Relaxed structures from a DFT study of SiO adsorbed on Al-terminated Al3Ta(110)

They can include metastable forms and reference structures, such as a clean host or a free molecule. Learned potentials proposed many of the starting structures, and made any amorphous part.

A slab (Al66OSiTa18), relaxed in rev-vdW-DF2 with the first 48 atoms held:
86
Lattice="10.8783 0 0 -2.7196 12.8247 0 0 0 22.5" pbc="T T F"
Al 1.36 2.138 6
Al 4.079 2.138 6
Al 6.799 2.138 6
Al 9.518 2.138 6
Al -1.36 6.412 6
Al 1.36 6.412 6
Al 4.079 6.412 6
Al 6.799 6.412 6
Al -1.36 10.687 6
Al 1.36 10.687 6
Al 4.079 10.687 6
Al 6.799 10.687 6
Al 0 0 7.36
Ta 2.72 0 7.36
Al 5.439 0 7.36
Ta 8.159 0 7.36
Ta 0 4.275 7.36
Al 2.72 4.275 7.36
Ta 5.439 4.275 7.36
Al 8.159 4.275 7.36
Al 0 8.55 7.36
Ta 2.72 8.55 7.36
Al 5.439 8.55 7.36
Ta 8.159 8.55 7.36
Al 1.36 2.138 8.72
Al 4.079 2.138 8.72
Al 6.799 2.138 8.72
Al 9.518 2.138 8.72
Al -1.36 6.412 8.72
Al 1.36 6.412 8.72
Al 4.079 6.412 8.72
Al 6.799 6.412 8.72
Al -1.36 10.687 8.72
Al 1.36 10.687 8.72
Al 4.079 10.687 8.72
Al 6.799 10.687 8.72
Ta 0 0 10.079
Al 2.72 0 10.079
Ta 5.439 0 10.079
Al 8.159 0 10.079
Al 0 4.275 10.079
Ta 2.72 4.275 10.079
Al 5.439 4.275 10.079
Ta 8.159 4.275 10.079
Ta 0 8.55 10.079
Al 2.72 8.55 10.079
Ta 5.439 8.55 10.079
Al 8.159 8.55 10.079
Al 1.362 2.128 11.417
Al 4.071 2.148 11.42
Al 6.817 2.15 11.411
Al 9.53 2.133 11.416
Al 1.355 6.412 11.412
Al 4.085 6.419 11.409
Al 6.795 6.414 11.41
Al 9.51 6.402 11.409
Al -1.354 10.688 11.418
Al 1.373 10.699 11.436
Al 6.795 10.683 11.42
Al 4.081 10.683 11.451
Al 5.49 0.075 12.781
Ta -0.001 4.27 12.788
Ta 5.452 4.276 12.785
Ta 2.718 8.547 12.761
Ta 8.135 8.531 12.788
Ta 5.466 12.822 12.776
Ta 0.042 12.814 12.855
Al 2.709 4.314 12.978
Al 8.165 4.269 13.004
Al -0.022 8.494 12.986
Al 5.419 8.575 13.031
Al -2.696 12.811 13.025
Al 6.786 6.407 14.05
Al 6.805 2.101 14.088
Al 9.534 2.126 14.053
Al 1.367 2.151 14.051
Al 4.119 2.283 14.118
Al 1.365 6.416 14.059
Al 4.073 6.426 14.052
Al 9.517 6.399 14.055
Al 1.322 10.508 14.108
Al -1.39 10.633 14.056
Al 6.791 10.702 14.065
Al 4.027 10.768 14.167
Si 4.307 0.042 15.199
O 2.554 11.352 15.259

A slab (Al66OSiTa18), relaxed in rev-vdW-DF2 with the first 48 atoms held:
86
Lattice="10.8783 0 0 -2.7196 12.8247 0 0 0 22.5" pbc="T T F"
Al 1.36 2.138 6
Al 4.079 2.138 6
Al 6.799 2.138 6
Al 9.518 2.138 6
Al -1.36 6.412 6
Al 1.36 6.412 6
Al 4.079 6.412 6
Al 6.799 6.412 6
Al -1.36 10.687 6
Al 1.36 10.687 6
Al 4.079 10.687 6
Al 6.799 10.687 6
Al 0 0 7.36
Ta 2.72 0 7.36
Al 5.439 0 7.36
Ta 8.159 0 7.36
Ta 0 4.275 7.36
Al 2.72 4.275 7.36
Ta 5.439 4.275 7.36
Al 8.159 4.275 7.36
Al 0 8.55 7.36
Ta 2.72 8.55 7.36
Al 5.439 8.55 7.36
Ta 8.159 8.55 7.36
Al 1.36 2.138 8.72
Al 4.079 2.138 8.72
Al 6.799 2.138 8.72
Al 9.518 2.138 8.72
Al -1.36 6.412 8.72
Al 1.36 6.412 8.72
Al 4.079 6.412 8.72
Al 6.799 6.412 8.72
Al -1.36 10.687 8.72
Al 1.36 10.687 8.72
Al 4.079 10.687 8.72
Al 6.799 10.687 8.72
Ta 0 0 10.079
Al 2.72 0 10.079
Ta 5.439 0 10.079
Al 8.159 0 10.079
Al 0 4.275 10.079
Ta 2.72 4.275 10.079
Al 5.439 4.275 10.079
Ta 8.159 4.275 10.079
Ta 0 8.55 10.079
Al 2.72 8.55 10.079
Ta 5.439 8.55 10.079
Al 8.159 8.55 10.079
Al 1.363 2.143 11.415
Al 4.086 2.148 11.402
Al 9.52 2.129 11.404
Al 1.352 6.414 11.416
Al 4.071 6.423 11.418
Al 6.789 6.413 11.412
Al 9.516 6.413 11.409
Al -1.358 10.686 11.412
Al 1.361 10.684 11.395
Al 6.8 10.681 11.379
Al 6.805 2.141 11.505
Al 4.076 10.684 11.469
Ta 5.474 12.778 12.736
Ta 2.731 0.004 12.784
Ta -0.012 4.281 12.79
Ta 5.401 4.293 12.787
Ta 8.156 8.54 12.786
Ta 2.701 8.575 12.814
Al 5.45 0.005 12.902
Al 0.02 0.007 12.978
Al 2.693 4.294 13.005
Al 8.15 4.289 12.996
Al -0.018 8.545 12.994
Al 5.431 8.566 13.031
Al 4.03 2.148 14.036
Al 9.455 2.128 14.036
Al 1.312 10.679 14.021
Al 6.829 10.68 13.985
Al 1.323 2.141 14.058
Al 1.355 6.432 14.058
Al 4.061 6.422 14.062
Al 6.781 6.415 14.052
Al 9.508 6.411 14.051
Al -1.371 10.687 14.054
Al 4.045 10.606 14.283
Al 6.692 2.479 14.424
Si 7.211 0.219 15.041
O 4.002 11.657 15.795

A slab (Al66OSiTa18), relaxed in rev-vdW-DF2 with the first 48 atoms held:
86
Lattice="10.8783 0 0 -2.7196 12.8247 0 0 0 22.5" pbc="T T F"
Al 1.36 2.138 6
Al 4.079 2.138 6
Al 6.799 2.138 6
Al 9.518 2.138 6
Al -1.36 6.412 6
Al 1.36 6.412 6
Al 4.079 6.412 6
Al 6.799 6.412 6
Al -1.36 10.687 6
Al 1.36 10.687 6
Al 4.079 10.687 6
Al 6.799 10.687 6
Al 0 0 7.36
Ta 2.72 0 7.36
Al 5.439 0 7.36
Ta 8.159 0 7.36
Ta 0 4.275 7.36
Al 2.72 4.275 7.36
Ta 5.439 4.275 7.36
Al 8.159 4.275 7.36
Al 0 8.55 7.36
Ta 2.72 8.55 7.36
Al 5.439 8.55 7.36
Ta 8.159 8.55 7.36
Al 1.36 2.138 8.72
Al 4.079 2.138 8.72
Al 6.799 2.138 8.72
Al 9.518 2.138 8.72
Al -1.36 6.412 8.72
Al 1.36 6.412 8.72
Al 4.079 6.412 8.72
Al 6.799 6.412 8.72
Al -1.36 10.687 8.72
Al 1.36 10.687 8.72
Al 4.079 10.687 8.72
Al 6.799 10.687 8.72
Ta 0 0 10.079
Al 2.72 0 10.079
Ta 5.439 0 10.079
Al 8.159 0 10.079
Al 0 4.275 10.079
Ta 2.72 4.275 10.079
Al 5.439 4.275 10.079
Ta 8.159 4.275 10.079
Ta 0 8.55 10.079
Al 2.72 8.55 10.079
Ta 5.439 8.55 10.079
Al 8.159 8.55 10.079
Al 1.357 2.138 11.409
Al 4.072 2.139 11.416
Al 6.791 2.148 11.418
Al 9.509 2.138 11.412
Al -1.359 6.406 11.379
Al 1.362 6.411 11.412
Al 4.08 6.409 11.395
Al -1.358 10.679 11.405
Al 1.363 10.693 11.415
Al 4.086 10.698 11.402
Al 6.796 6.409 11.469
Al 6.805 10.691 11.505
Ta 8.193 8.503 12.735
Ta 2.707 0.006 12.79
Ta 8.12 0.018 12.786
Ta -0.004 4.265 12.786
Ta 5.42 4.301 12.814
Ta 2.73 8.555 12.784
Al 5.449 8.555 12.901
Al 5.412 0.019 13.005
Al 10.869 0.015 12.995
Al 2.701 4.27 12.994
Al 8.15 4.291 13.031
Al 0.019 8.557 12.979
Al -1.331 6.405 13.985
Al 4.031 6.404 14.02
Al -1.425 10.678 14.036
Al 4.03 10.698 14.036
Al 1.348 2.136 14.05
Al 6.78 2.147 14.062
Al 9.499 2.14 14.052
Al 4.074 2.158 14.059
Al 1.348 6.412 14.054
Al 1.322 10.691 14.058
Al 6.764 6.331 14.283
Al 6.692 11.03 14.425
Si 7.21 8.768 15.04
O 6.719 7.383 15.794

A slab (Al66OSiTa18), relaxed in rev-vdW-DF2 with the first 48 atoms held:
86
Lattice="10.8783 0 0 -2.7196 12.8247 0 0 0 22.5" pbc="T T F"
Al 1.36 2.138 6
Al 4.079 2.138 6
Al 6.799 2.138 6
Al 9.518 2.138 6
Al -1.36 6.412 6
Al 1.36 6.412 6
Al 4.079 6.412 6
Al 6.799 6.412 6
Al -1.36 10.687 6
Al 1.36 10.687 6
Al 4.079 10.687 6
Al 6.799 10.687 6
Al 0 0 7.36
Ta 2.72 0 7.36
Al 5.439 0 7.36
Ta 8.159 0 7.36
Ta 0 4.275 7.36
Al 2.72 4.275 7.36
Ta 5.439 4.275 7.36
Al 8.159 4.275 7.36
Al 0 8.55 7.36
Ta 2.72 8.55 7.36
Al 5.439 8.55 7.36
Ta 8.159 8.55 7.36
Al 1.36 2.138 8.72
Al 4.079 2.138 8.72
Al 6.799 2.138 8.72
Al 9.518 2.138 8.72
Al -1.36 6.412 8.72
Al 1.36 6.412 8.72
Al 4.079 6.412 8.72
Al 6.799 6.412 8.72
Al -1.36 10.687 8.72
Al 1.36 10.687 8.72
Al 4.079 10.687 8.72
Al 6.799 10.687 8.72
Ta 0 0 10.079
Al 2.72 0 10.079
Ta 5.439 0 10.079
Al 8.159 0 10.079
Al 0 4.275 10.079
Ta 2.72 4.275 10.079
Al 5.439 4.275 10.079
Ta 8.159 4.275 10.079
Ta 0 8.55 10.079
Al 2.72 8.55 10.079
Ta 5.439 8.55 10.079
Al 8.159 8.55 10.079
Al 1.354 2.143 11.421
Al 4.074 2.135 11.418
Al 6.804 2.136 11.417
Al 9.524 2.143 11.423
Al 4.08 6.419 11.398
Al 6.799 6.419 11.398
Al -1.36 10.679 11.416
Al 1.36 10.679 11.415
Al 4.081 10.69 11.417
Al 6.798 10.688 11.416
Al 1.36 6.401 11.451
Al 9.519 6.401 11.451
Ta 8.163 0.004 12.797
Ta 0.001 4.271 12.757
Ta 5.439 4.289 12.758
Ta 2.727 8.537 12.792
Ta 8.153 8.54 12.794
Ta -0.004 12.815 12.801
Al 2.743 4.277 12.933
Al 8.135 4.28 12.93
Al 0.001 0.026 13.006
Al 5.44 8.556 13.002
Al 2.721 12.823 13.013
Al 0 8.487 13.056
Al 4.111 6.407 14.037
Al 6.768 6.407 14.037
Al 1.464 2.168 14.069
Al 4.105 2.163 14.063
Al 6.773 2.165 14.063
Al 9.415 2.168 14.071
Al -1.364 10.675 14.061
Al 1.361 10.672 14.054
Al 4.082 10.68 14.055
Al 6.804 10.682 14.061
Al 1.454 6.375 14.174
Al 9.427 6.374 14.178
O 0 3.146 14.834
Si 0.005 4.899 15.584

A slab (Al66OSiTa18), relaxed in rev-vdW-DF2 with the first 48 atoms held:
86
Lattice="10.8783 0 0 -2.7196 12.8247 0 0 0 22.5" pbc="T T F"
Al 1.36 2.138 6
Al 4.079 2.138 6
Al 6.799 2.138 6
Al 9.518 2.138 6
Al -1.36 6.412 6
Al 1.36 6.412 6
Al 4.079 6.412 6
Al 6.799 6.412 6
Al -1.36 10.687 6
Al 1.36 10.687 6
Al 4.079 10.687 6
Al 6.799 10.687 6
Al 0 0 7.36
Ta 2.72 0 7.36
Al 5.439 0 7.36
Ta 8.159 0 7.36
Ta 0 4.275 7.36
Al 2.72 4.275 7.36
Ta 5.439 4.275 7.36
Al 8.159 4.275 7.36
Al 0 8.55 7.36
Ta 2.72 8.55 7.36
Al 5.439 8.55 7.36
Ta 8.159 8.55 7.36
Al 1.36 2.138 8.72
Al 4.079 2.138 8.72
Al 6.799 2.138 8.72
Al 9.518 2.138 8.72
Al -1.36 6.412 8.72
Al 1.36 6.412 8.72
Al 4.079 6.412 8.72
Al 6.799 6.412 8.72
Al -1.36 10.687 8.72
Al 1.36 10.687 8.72
Al 4.079 10.687 8.72
Al 6.799 10.687 8.72
Ta 0 0 10.079
Al 2.72 0 10.079
Ta 5.439 0 10.079
Al 8.159 0 10.079
Al 0 4.275 10.079
Ta 2.72 4.275 10.079
Al 5.439 4.275 10.079
Ta 8.159 4.275 10.079
Ta 0 8.55 10.079
Al 2.72 8.55 10.079
Ta 5.439 8.55 10.079
Al 8.159 8.55 10.079
Al 1.356 2.133 11.42
Al 4.085 2.138 11.418
Al 6.812 2.15 11.436
Al -1.341 6.424 11.41
Al 1.371 6.408 11.416
Al 4.082 6.403 11.418
Al 6.79 6.423 11.42
Al -1.363 10.689 11.41
Al 1.352 10.677 11.409
Al 4.075 10.687 11.412
Al 6.804 10.694 11.41
Al 9.52 2.134 11.451
Ta 0.026 4.272 12.776
Al 8.209 4.35 12.782
Ta 2.719 8.545 12.788
Ta 8.171 8.551 12.785
Ta -0.024 12.806 12.788
Ta 5.438 12.822 12.761
Ta 5.48 4.263 12.854
Al 10.858 0.025 13.031
Al 2.743 4.261 13.025
Al 0.006 8.544 13.004
Al 5.429 8.588 12.978
Al 2.697 12.77 12.987
Al -1.373 10.682 14.05
Al 6.762 1.962 14.108
Al 4.049 2.084 14.056
Al 1.352 2.152 14.065
Al 1.374 6.401 14.054
Al 4.087 6.425 14.053
Al 9.524 6.375 14.087
Al 6.837 6.555 14.117
Al 1.358 10.673 14.055
Al 4.085 10.691 14.059
Al 6.792 10.7 14.052
Al 9.467 2.219 14.167
Si 7.029 4.317 15.205
O 7.993 2.801 15.261
